Relaxed point defects in Ti4SiN3 (P63/mmc)

Each is one defect in a periodic cell, named by the atoms that it adds and removes. Nearby atoms may have rearranged, and its site needn't be the most stable one. Unless it was free, the lattice is the bulk crystal's, which may come from another functional.

O in place of one N atom (N53OSi18Ti72), relaxed in r2SCAN:
144
Lattice="-8.9697 0 0 4.4848 -7.768 0 0 0 22.5056" pbc="T T T"
N -2.999 -5.194 0
N 0 -5.179 0.005
N 2.999 -5.194 0
N -1.486 -2.574 0
N 1.486 -2.574 0
N -5.998 0 0
N -2.972 0 0
O 0 0 0
Ti -1.501 -6.045 1.245
Ti 1.501 -6.045 1.245
Ti -5.992 -3.46 1.226
Ti -2.977 -3.46 1.226
Ti 0 -3.445 1.245
Ti -4.485 -0.849 1.226
Ti -4.485 -5.969 1.284
Ti -7.412 -0.9 1.284
Ti -1.558 -0.9 1.284
N -2.997 -6.909 2.441
N 2.997 -6.909 2.441
N 0 -1.718 2.441
N 0 -6.907 2.453
N -4.485 -4.312 2.453
N -1.497 -4.314 2.453
N 1.497 -4.314 2.453
N -5.977 -1.728 2.453
N -2.993 -1.728 2.453
Ti -1.494 -7.763 3.627
Ti 1.494 -7.763 3.627
Ti -2.986 -5.18 3.627
Ti 0 -5.179 3.598
Ti 2.986 -5.18 3.627
Ti -4.485 -2.589 3.579
Ti -1.491 -2.592 3.627
Ti 1.491 -2.592 3.627
Ti 0 0 3.597
Si -4.485 -6.054 5.627
Si -1.473 -6.029 5.63
Si 1.473 -6.029 5.63
Si 0 -3.478 5.63
Si -5.959 -3.44 5.629
Si -3.011 -3.44 5.629
Si -7.486 -0.857 5.627
Si -4.485 -0.888 5.629
Si -1.484 -0.857 5.627
Ti -2.989 -5.178 7.637
Ti 2.989 -5.178 7.637
Ti -1.495 -2.59 7.637
Ti 1.495 -2.59 7.637
Ti -5.979 0 7.637
Ti -2.99 0 7.637
Ti 0 0 7.649
Ti 0 -5.179 7.657
Ti -4.485 -2.589 7.656
N -2.989 -6.904 8.804
N 0 -6.906 8.807
N 2.989 -6.904 8.804
N -4.485 -4.318 8.806
N -1.496 -4.315 8.807
N 1.496 -4.315 8.807
N -5.982 -1.725 8.806
N -2.988 -1.725 8.806
N 0 -1.727 8.804
Ti -4.485 -6.039 10.012
Ti -1.499 -6.044 10.013
Ti 1.499 -6.044 10.013
Ti -5.983 -3.454 10.011
Ti -2.986 -3.454 10.011
Ti 0 -3.447 10.013
Ti -7.472 -0.865 10.012
Ti -4.485 -0.859 10.011
Ti -1.498 -0.865 10.012
N -2.99 -5.179 11.253
N 0 -5.179 11.253
N 2.99 -5.179 11.253
N -4.485 -2.589 11.253
N -1.495 -2.589 11.253
N 1.495 -2.589 11.253
N -5.98 0 11.253
N -2.99 0 11.253
N 0 0 11.253
Ti -2.987 -6.903 12.494
Ti 0 -6.909 12.495
Ti 2.987 -6.903 12.494
Ti -4.485 -4.321 12.492
Ti -1.498 -4.314 12.495
Ti 1.498 -4.314 12.495
Ti -5.984 -1.724 12.492
Ti -2.985 -1.724 12.492
Ti 0 -1.729 12.494
N -4.485 -6.041 13.702
N -1.497 -6.043 13.7
N 1.497 -6.043 13.7
N -5.98 -3.453 13.699
N -2.989 -3.453 13.699
N 0 -3.45 13.7
N -7.474 -0.864 13.702
N -4.485 -0.862 13.699
N -1.496 -0.864 13.702
Ti 0 -5.179 14.849
Ti -4.485 -2.589 14.848
Ti -2.99 -5.178 14.869
Ti 2.99 -5.178 14.869
Ti -1.496 -2.59 14.869
Ti 1.496 -2.59 14.869
Ti -5.979 0 14.869
Ti -2.99 0 14.869
Ti 0 0 14.857
Si -3.001 -6.911 16.878
Si 0 -6.88 16.876
Si 3.001 -6.911 16.878
Si -4.485 -4.29 16.875
Si -1.474 -4.328 16.876
Si 1.474 -4.328 16.876
Si -5.958 -1.739 16.875
Si -3.012 -1.739 16.875
Si 0 -1.714 16.878
Ti -5.976 -5.176 18.879
Ti -2.993 -5.176 18.879
Ti 0 -5.179 18.927
Ti -7.47 -2.588 18.879
Ti -4.485 -2.589 18.908
Ti -1.499 -2.588 18.879
Ti -5.979 -0.005 18.879
Ti -2.991 -0.005 18.879
Ti 0 0 18.908
N -4.485 -6.05 20.065
N -1.492 -6.04 20.053
N 1.492 -6.04 20.053
N -5.982 -3.454 20.053
N -2.988 -3.454 20.053
N 0 -3.456 20.053
N -7.482 -0.859 20.065
N -4.485 -0.861 20.053
N -1.488 -0.859 20.065
Ti -2.927 -6.868 21.222
Ti 2.927 -6.868 21.222
Ti 0 -1.799 21.222
Ti 0 -6.919 21.28
Ti -4.485 -4.323 21.261
Ti -1.507 -4.308 21.28
Ti 1.507 -4.308 21.28
Ti -5.986 -1.723 21.261
Ti -2.984 -1.723 21.261
N -4.485 -2.589 22.5
